Relaxed structures from a DFT study of the reaction SiH4(g) → SiH3* + H* (dissociative adsorption) at the two atoms of one dimer (bare As and bare As) on clean GaAs(001)-c(4×4)β

They can include metastable forms and reference structures, such as a clean host or a free molecule. Learned potentials proposed many of the starting structures, and made any amorphous part.

A slab (As38Ga24H16Si), relaxed in r2SCAN+rVV10 with the first 28 atoms held:
79
Lattice="11.2954 0 0 0 11.2954 0 0 0 27.5" pbc="T T F"
H 0.589 0.589 6
H 6.237 0.589 6
H 2.235 2.235 6
H 7.882 2.235 6
H 5.058 5.058 6
H 10.706 5.058 6
H 0.589 6.237 6
H 6.237 6.237 6
H 2.235 7.882 6
H 7.882 7.882 6
H 5.058 10.706 6
H 10.706 10.706 6
As 1.412 1.412 6.994
As 7.06 1.412 6.994
As 4.236 4.236 6.994
As 9.883 4.236 6.994
As 1.412 7.06 6.994
As 7.06 7.06 6.994
As 4.236 9.883 6.994
As 9.883 9.883 6.994
Ga 2.824 0 8.406
Ga 8.472 0 8.406
Ga 0 2.824 8.406
Ga 5.648 2.824 8.406
Ga 2.824 5.648 8.406
Ga 8.472 5.648 8.406
Ga 0 8.472 8.406
Ga 5.648 8.472 8.406
As 9.879 1.428 9.82
As 4.219 1.473 9.818
As 1.473 4.219 9.819
As 7.09 4.201 9.815
As 4.201 7.09 9.815
As 9.893 7.11 9.815
As 1.427 9.88 9.82
As 7.11 9.892 9.815
Ga 5.685 0.059 11.178
Ga 5.61 5.61 11.179
Ga 0.06 5.686 11.179
Ga 8.623 8.622 11.248
Ga 0.044 0.044 11.251
Ga 2.893 2.893 11.311
Ga 8.547 2.873 11.253
Ga 2.872 8.546 11.253
As 7.104 7.103 12.395
As 10.017 4.24 12.594
As 4.239 10.017 12.594
As 1.459 1.458 12.661
As 7.103 1.452 12.651
As 1.452 7.103 12.653
As 4.268 4.267 12.803
As 9.983 9.983 12.805
Ga 8.514 5.709 13.746
Ga 5.71 8.515 13.743
Ga 2.867 0.071 14.127
Ga 0.075 2.87 14.124
Ga 8.615 0.257 14.173
Ga 5.602 2.664 14.171
Ga 2.666 5.601 14.17
Ga 0.26 8.62 14.176
As 7.175 4.399 15.276
As 9.804 7.057 15.288
As 4.403 7.172 15.272
As 7.056 9.805 15.286
As 4.197 1.383 15.722
As 10.021 1.563 15.699
As 1.384 4.198 15.723
As 1.561 10.023 15.709
As 6.187 6.187 16.718
As 7.998 8 16.735
As 8.91 3.484 16.796
As 10.74 5.316 16.794
As 3.487 8.907 16.792
As 5.315 10.739 16.792
H 10.257 9.96 17.614
H 8.306 11.275 18.18
Si 9.593 10.738 18.689
H 10.469 0.558 19.118
H 9.318 9.841 19.839

A slab (As38Ga24H16Si), relaxed in r2SCAN+rVV10 with the first 28 atoms held:
79
Lattice="11.2954 0 0 0 11.2954 0 0 0 27.5" pbc="T T F"
H 0.589 0.589 6
H 6.237 0.589 6
H 2.235 2.235 6
H 7.882 2.235 6
H 5.058 5.058 6
H 10.706 5.058 6
H 0.589 6.237 6
H 6.237 6.237 6
H 2.235 7.882 6
H 7.882 7.882 6
H 5.058 10.706 6
H 10.706 10.706 6
As 1.412 1.412 6.994
As 7.06 1.412 6.994
As 4.236 4.236 6.994
As 9.883 4.236 6.994
As 1.412 7.06 6.994
As 7.06 7.06 6.994
As 4.236 9.883 6.994
As 9.883 9.883 6.994
Ga 2.824 0 8.406
Ga 8.472 0 8.406
Ga 0 2.824 8.406
Ga 5.648 2.824 8.406
Ga 2.824 5.648 8.406
Ga 8.472 5.648 8.406
Ga 0 8.472 8.406
Ga 5.648 8.472 8.406
As 9.877 1.428 9.817
As 4.219 1.474 9.819
As 1.473 4.218 9.818
As 7.09 4.203 9.814
As 4.201 7.091 9.813
As 9.894 7.11 9.816
As 1.426 9.88 9.82
As 7.109 9.893 9.816
Ga 0.041 0.045 11.25
Ga 5.684 0.06 11.183
Ga 8.545 2.872 11.25
Ga 5.608 5.612 11.178
Ga 0.061 5.683 11.18
Ga 8.622 8.623 11.247
Ga 2.892 2.892 11.312
Ga 2.873 8.547 11.251
As 7.103 7.106 12.392
As 10.019 4.233 12.592
As 4.237 10.017 12.596
As 1.454 1.457 12.659
As 7.104 1.455 12.652
As 1.456 7.103 12.65
As 4.267 4.271 12.798
As 9.982 9.985 12.803
Ga 8.516 5.706 13.733
Ga 5.713 8.519 13.746
Ga 2.857 0.069 14.127
Ga 0.072 2.863 14.131
Ga 8.62 0.263 14.176
Ga 5.603 2.674 14.166
Ga 2.674 5.608 14.172
Ga 0.261 8.618 14.17
As 7.174 4.409 15.274
As 9.809 7.058 15.264
As 4.41 7.176 15.28
As 7.062 9.809 15.288
As 4.191 1.39 15.709
As 10.021 1.559 15.718
As 1.386 4.202 15.718
As 1.555 10.018 15.715
As 6.207 6.202 16.723
As 8.031 8.01 16.733
As 8.912 3.496 16.792
As 10.744 5.326 16.782
As 3.49 8.913 16.798
As 5.308 10.754 16.78
H 7.798 10.601 19.172
H 6.195 8.797 19.392
Si 6.798 9.974 20.068
H 5.732 10.949 20.398
H 7.468 9.522 21.312

A slab (As38Ga24H16Si), relaxed in r2SCAN+rVV10 with the first 28 atoms held:
79
Lattice="11.2954 0 0 0 11.2954 0 0 0 27.5" pbc="T T F"
H 0.589 0.589 6
H 6.237 0.589 6
H 2.235 2.235 6
H 7.882 2.235 6
H 5.058 5.058 6
H 10.706 5.058 6
H 0.589 6.237 6
H 6.237 6.237 6
H 2.235 7.882 6
H 7.882 7.882 6
H 5.058 10.706 6
H 10.706 10.706 6
As 1.412 1.412 6.994
As 7.06 1.412 6.994
As 4.236 4.236 6.994
As 9.883 4.236 6.994
As 1.412 7.06 6.994
As 7.06 7.06 6.994
As 4.236 9.883 6.994
As 9.883 9.883 6.994
Ga 2.824 0 8.406
Ga 8.472 0 8.406
Ga 0 2.824 8.406
Ga 5.648 2.824 8.406
Ga 2.824 5.648 8.406
Ga 8.472 5.648 8.406
Ga 0 8.472 8.406
Ga 5.648 8.472 8.406
As 9.88 1.427 9.819
As 4.219 1.473 9.82
As 1.474 4.218 9.819
As 7.09 4.202 9.814
As 4.202 7.09 9.814
As 9.894 7.109 9.817
As 1.428 9.88 9.82
As 7.109 9.893 9.816
Ga 5.683 0.06 11.181
Ga 5.61 5.61 11.177
Ga 0.062 5.683 11.181
Ga 8.623 8.623 11.247
Ga 0.044 0.045 11.251
Ga 2.892 2.892 11.313
Ga 8.547 2.872 11.25
Ga 2.874 8.547 11.251
As 7.103 7.106 12.392
As 10.02 4.234 12.595
As 4.236 10.017 12.597
As 1.458 1.458 12.663
As 7.104 1.455 12.651
As 1.457 7.103 12.651
As 4.269 4.27 12.802
As 9.983 9.984 12.804
Ga 8.516 5.708 13.735
Ga 5.709 8.515 13.745
Ga 2.862 0.071 14.132
Ga 0.072 2.861 14.133
Ga 8.617 0.261 14.173
Ga 5.602 2.667 14.169
Ga 2.67 5.603 14.172
Ga 0.262 8.617 14.169
As 7.178 4.407 15.273
As 9.808 7.058 15.271
As 4.408 7.176 15.284
As 7.058 9.808 15.281
As 4.199 1.383 15.72
As 10.018 1.556 15.717
As 1.385 4.2 15.722
As 1.556 10.017 15.713
As 6.208 6.197 16.718
As 8.028 8.017 16.732
As 8.912 3.492 16.794
As 10.743 5.324 16.786
As 3.487 8.913 16.8
As 5.32 10.745 16.793
H 5.752 8.428 19.176
H 4.712 6.464 20.132
H 7.127 6.678 20.107
Si 5.846 7.409 20.252
H 5.801 8.088 21.569
